Relaxed crystal structures

CeInNSe2 (P4/nmm), relaxed in r2SCAN:
{"group": "P4/nmm", "origin": 2, "cell": {"a": 4.025, "c": 13.519}, "sites": [["Ce", "2c", 0.25, 0.25, 0.0826], ["In", "2c", 0.25, 0.25, 0.6128], ["N", "2a", 0.75, 0.25, 0], ["Se", "2c", 0.25, 0.25, 0.4133], ["Se", "2c", 0.25, 0.25, 0.7999]]}

InSe (C2/m), relaxed in r2SCAN:
{"group": "I2/m", "cell": {"a": 5.083, "b": 4.101, "c": 11.011, "beta": 96.1}, "sites": [["In", "4i", 0.1597, 0, 0.1118], ["Se", "4i", 0.007, 0, 0.3382]]}

InSe (I4/mcm), relaxed in r2SCAN:
{"group": "I4/mcm", "cell": {"a": 8.148, "c": 6.819}, "sites": [["In", "4a", 0, 0, 0.25], ["In", "4b", 0, 0.5, 0.25], ["Se", "8h", 0.1726, 0.6726, 0]]}

InSe (I-42d), relaxed in r2SCAN:
{"group": "I-42d", "cell": {"a": 7.509, "c": 8.779}, "sites": [["In", "4a", 0, 0, 0], ["In", "4b", 0, 0, 0.5], ["Se", "8d", 0.1911, 0.25, 0.125]]}

In2Se3 (R3m), relaxed in r2SCAN:
{"group": "R3m", "cell": {"a": 4.059, "c": 29.773}, "sites": [["Se", "3a", 0, 0, 0], ["In", "3a", 0, 0, 0.707], ["Se", "3a", 0, 0, 0.7922], ["In", "3a", 0, 0, 0.5141], ["Se", "3a", 0, 0, 0.2255]]}

In2Se5 (I4/m), relaxed in r2SCAN:
{"group": "I4/m", "cell": {"a": 7.472, "c": 7.047}, "sites": [["In", "4d", 0, 0.5, 0.25], ["Se", "2a", 0, 0, 0], ["Se", "8h", 0.1789, 0.3101, 0]]}

In2Se3 (Imm2), relaxed in r2SCAN:
{"group": "Imm2", "cell": {"a": 4.116, "b": 12.437, "c": 5.871}, "sites": [["In", "4d", 0, 0.3414, 0], ["Se", "4d", 0, 0.1559, 0.2159], ["Se", "2b", 0, 0.5, 0.2685]]}

In2Se3 (Cm), relaxed in r2SCAN:
{"group": "Cm", "cell": {"a": 17.949, "b": 4.104, "c": 10.02, "beta": 111.12}, "sites": [["In", "2a", 0.2857, 0, 0.8571], ["In", "2a", 0.4295, 0, 0.2649], ["In", "2a", 0.565, 0, 0.6695], ["In", "2a", 0.8558, 0, 0.5601], ["Se", "2a", 0.2693, 0, 0.5817], ["Se", "2a", 0.4305, 0, 0.0118], ["Se", "2a", 0.5755, 0, 0.4279], ["Se", "2a", 0.7013, 0, 0.8915], ["Se", "2a", 0.8398, 0, 0.2928], ["Se", "2a", 0.9984, 0, 0.7546]]}

In4Se5 (Pm), relaxed in r2SCAN:
{"group": "Pm", "cell": {"a": 10.69, "b": 4.165, "c": 7.095, "beta": 115.19}, "sites": [["In", "1a", 0, 0, 0], ["In", "1b", 0.4108, 0.5, 0.2766], ["In", "1b", 0.6618, 0.5, 0.9098], ["In", "1a", 0.2033, 0, 0.6887], ["Se", "1b", 0.0111, 0.5, 0.795], ["Se", "1a", 0.2645, 0, 0.3069], ["Se", "1a", 0.8082, 0, 0.1409], ["Se", "1b", 0.4173, 0.5, 0.909], ["Se", "1b", 0.6572, 0.5, 0.5474]]}

In2Se3 (P31m), relaxed in r2SCAN:
{"group": "P31m", "cell": {"a": 7.157, "c": 6.815}, "sites": [["In", "3c", 0.3487, 0, 0.15], ["In", "1a", 0, 0, 0.5669], ["Se", "1a", 0, 0, -0.0106], ["Se", "2b", "1/3", "2/3", 0.9636], ["Se", "3c", 0.3529, 0, 0.5164]]}

In2Se3 (P21/m), relaxed in r2SCAN:
{"group": "P2_1/m", "cell": {"a": 6.956, "b": 4.087, "c": 10.599, "beta": 105.75}, "sites": [["In", "2e", 0.7091, 0.25, -0.0171], ["In", "2e", 0.0553, 0.75, 0.3786], ["Se", "2e", 0.9707, 0.75, 0.1307], ["Se", "2e", 0.4921, 0.25, 0.1595], ["Se", "2e", 0.2503, 0.25, 0.5109]]}

In2Se3 (C2/m), relaxed in r2SCAN:
{"group": "C2/m", "cell": {"a": 7.025, "b": 12.166, "c": 6.918, "beta": 111.38}, "sites": [["In", "4g", 0, 0.179, 0], ["In", "4i", 0.1447, 0.5, 0.3291], ["Se", "4i", 0.2483, 0, 0.2523], ["Se", "8j", 0.2871, 0.3174, 0.2536]]}

In2Se3 (C2/m), relaxed in r2SCAN:
{"group": "C2/m", "cell": {"a": 20.61, "b": 4.048, "c": 6.985, "beta": 81.79}, "sites": [["In", "2a", 0, 0, 0], ["In", "2d", 0, 0.5, 0.5], ["In", "4i", 0.1952, 0.5, 0.8893], ["Se", "4i", 0.0786, 0.5, 0.8103], ["Se", "4i", 0.0687, 0, 0.2956], ["Se", "4i", 0.2702, 0, 0.7548]]}
